Relaxed structures: Au(111) on Ga2O3(100) (β-gallia structure)

The metal film is strained to fit the substrate, and the learned potential PET-MAD placed it. DFT then relaxed the substrate's upper half and the film's two nearest planes, with the rest of the film rigid.

The strained film alone (48 Au atoms), relaxed in r2SCAN+rVV10:
48
Lattice="0 5.7942 0 -15.1613 0 0 0 0 31.1694" pbc="T T F"
Au -11.507 0.632 18.222
Au -6.474 0.629 18.227
Au -1.409 0.644 18.217
Au -14.048 2.068 18.22
Au -8.993 2.113 18.198
Au -3.921 2.077 18.218
Au -11.534 3.524 18.201
Au -6.446 3.517 18.197
Au -1.401 3.552 18.233
Au -14.035 4.976 18.21
Au -8.991 4.991 18.222
Au -3.943 4.979 18.215
Au -14.845 0.626 20.582
Au -9.785 0.641 20.584
Au -4.744 0.634 20.582
Au -12.319 2.087 20.589
Au -7.271 2.089 20.589
Au -2.217 2.093 20.587
Au -14.846 3.526 20.586
Au -9.796 3.535 20.588
Au -4.745 3.529 20.586
Au -12.315 4.984 20.584
Au -7.266 4.978 20.584
Au -2.22 4.992 20.585
Au -13.103 0.638 22.932
Au -8.049 0.638 22.932
Au -2.995 0.638 22.932
Au -10.576 2.086 22.932
Au -5.522 2.086 22.932
Au -0.468 2.086 22.932
Au -13.103 3.535 22.932
Au -8.049 3.535 22.932
Au -2.995 3.535 22.932
Au -10.576 4.983 22.932
Au -5.522 4.983 22.932
Au -0.468 4.983 22.932
Au -11.418 0.638 25.3
Au -6.364 0.638 25.3
Au -1.31 0.638 25.3
Au -13.945 2.086 25.3
Au -8.891 2.086 25.3
Au -3.837 2.086 25.3
Au -11.418 3.535 25.3
Au -6.364 3.535 25.3
Au -1.31 3.535 25.3
Au -13.945 4.983 25.3
Au -8.891 4.983 25.3
Au -3.837 4.983 25.3

The substrate's slab alone (40 Ga and 60 O atoms), relaxed in r2SCAN+rVV10:
100
Lattice="0 5.7942 0 -15.1613 0 0 0 0 31.1694" pbc="T T F"
O -15.16 3.113 5.521
O -12.127 3.113 5.521
O -9.095 3.113 5.521
O -6.063 3.113 5.521
O -3.031 3.113 5.521
O -12.13 5.622 5.5
O -9.098 5.622 5.5
O -6.066 5.622 5.5
O -3.033 5.622 5.5
O -0.001 5.622 5.5
Ga -13.646 4.371 5.765
Ga -10.614 4.371 5.765
Ga -7.582 4.371 5.765
Ga -4.549 4.371 5.765
Ga -1.517 4.371 5.765
Ga -12.128 1.465 6.404
Ga -9.096 1.465 6.404
Ga -6.063 1.465 6.404
Ga -3.031 1.465 6.404
Ga 0.001 1.465 6.404
O -13.644 1.456 7.475
O -10.612 1.456 7.475
O -7.58 1.456 7.475
O -4.548 1.456 7.475
O -1.515 1.456 7.475
O -13.644 4.403 7.658
O -10.612 4.403 7.658
O -7.58 4.403 7.658
O -4.548 4.403 7.658
O -1.515 4.403 7.658
Ga -12.128 4.366 8.669
Ga -9.096 4.366 8.669
Ga -6.064 4.366 8.669
Ga -3.031 4.366 8.669
Ga 0.001 4.366 8.669
Ga -13.645 1.556 9.451
Ga -10.613 1.556 9.451
Ga -7.581 1.556 9.451
Ga -4.548 1.556 9.451
Ga -1.516 1.556 9.451
O -12.129 2.764 9.529
O -9.097 2.764 9.529
O -6.064 2.764 9.529
O -3.032 2.764 9.529
O 0 2.764 9.529
O -12.129 0.158 9.618
O -9.097 0.158 9.618
O -6.064 0.158 9.618
O -3.032 0.158 9.618
O 0 0.158 9.618
O -13.646 1.33 11.445
O -10.614 1.33 11.445
O -7.582 1.33 11.445
O -4.55 1.33 11.445
O -1.518 1.33 11.445
O -13.647 4.547 11.51
O -10.615 4.547 11.51
O -7.582 4.547 11.51
O -4.55 4.547 11.51
O -1.518 4.547 11.51
Ga -12.131 5.748 11.637
Ga -9.099 5.748 11.637
Ga -6.066 5.748 11.637
Ga -3.034 5.748 11.637
Ga -0.002 5.748 11.637
Ga -13.646 2.938 12.362
Ga -10.614 2.938 12.362
Ga -7.582 2.938 12.362
Ga -4.55 2.938 12.362
Ga -1.517 2.938 12.362
O -12.13 2.902 13.379
O -9.098 2.902 13.379
O -6.066 2.902 13.379
O -3.034 2.902 13.379
O -0.001 2.902 13.379
O -12.132 0.045 13.585
O -9.1 0.045 13.585
O -6.067 0.045 13.585
O -3.035 0.045 13.585
O -0.003 0.045 13.585
Ga -13.648 0.032 14.648
Ga -10.616 0.032 14.648
Ga -7.584 0.032 14.648
Ga -4.551 0.032 14.648
Ga -1.519 0.032 14.648
Ga -12.131 2.922 15.269
Ga -9.099 2.922 15.269
Ga -6.067 2.922 15.269
Ga -3.035 2.922 15.269
Ga -0.003 2.922 15.269
O -13.648 1.672 15.533
O -10.615 1.672 15.533
O -7.583 1.672 15.533
O -4.551 1.672 15.533
O -1.519 1.672 15.533
O -13.648 4.178 15.514
O -10.615 4.178 15.514
O -7.583 4.178 15.514
O -4.551 4.178 15.514
O -1.519 4.178 15.514

The strained film alone (48 Au atoms), relaxed in r2SCAN+rVV10:
48
Lattice="0 5.7942 0 -15.1613 0 0 0 0 31.1694" pbc="T T F"
Au -11.487 0.624 17.813
Au -6.433 0.624 17.813
Au -1.379 0.624 17.813
Au -14.014 2.072 17.813
Au -8.96 2.072 17.813
Au -3.906 2.072 17.813
Au -11.487 3.521 17.813
Au -6.433 3.521 17.813
Au -1.379 3.521 17.813
Au -14.014 4.97 17.813
Au -8.96 4.97 17.813
Au -3.906 4.97 17.813
Au -14.851 0.622 20.195
Au -9.798 0.622 20.195
Au -4.744 0.622 20.195
Au -12.325 2.07 20.195
Au -7.271 2.07 20.195
Au -2.217 2.07 20.195
Au -14.851 3.519 20.195
Au -9.798 3.519 20.195
Au -4.744 3.519 20.195
Au -12.325 4.967 20.195
Au -7.271 4.967 20.195
Au -2.217 4.967 20.195
Au -13.144 0.622 22.534
Au -8.09 0.622 22.534
Au -3.036 0.622 22.534
Au -10.617 2.071 22.534
Au -5.563 2.071 22.534
Au -0.509 2.071 22.534
Au -13.144 3.519 22.534
Au -8.09 3.519 22.534
Au -3.036 3.519 22.534
Au -10.617 4.968 22.534
Au -5.563 4.968 22.534
Au -0.509 4.968 22.534
Au -11.459 0.622 24.901
Au -6.405 0.622 24.901
Au -1.351 0.622 24.901
Au -13.986 2.071 24.901
Au -8.932 2.071 24.901
Au -3.878 2.071 24.901
Au -11.459 3.519 24.901
Au -6.405 3.519 24.901
Au -1.351 3.519 24.901
Au -13.986 4.968 24.901
Au -8.932 4.968 24.901
Au -3.878 4.968 24.901
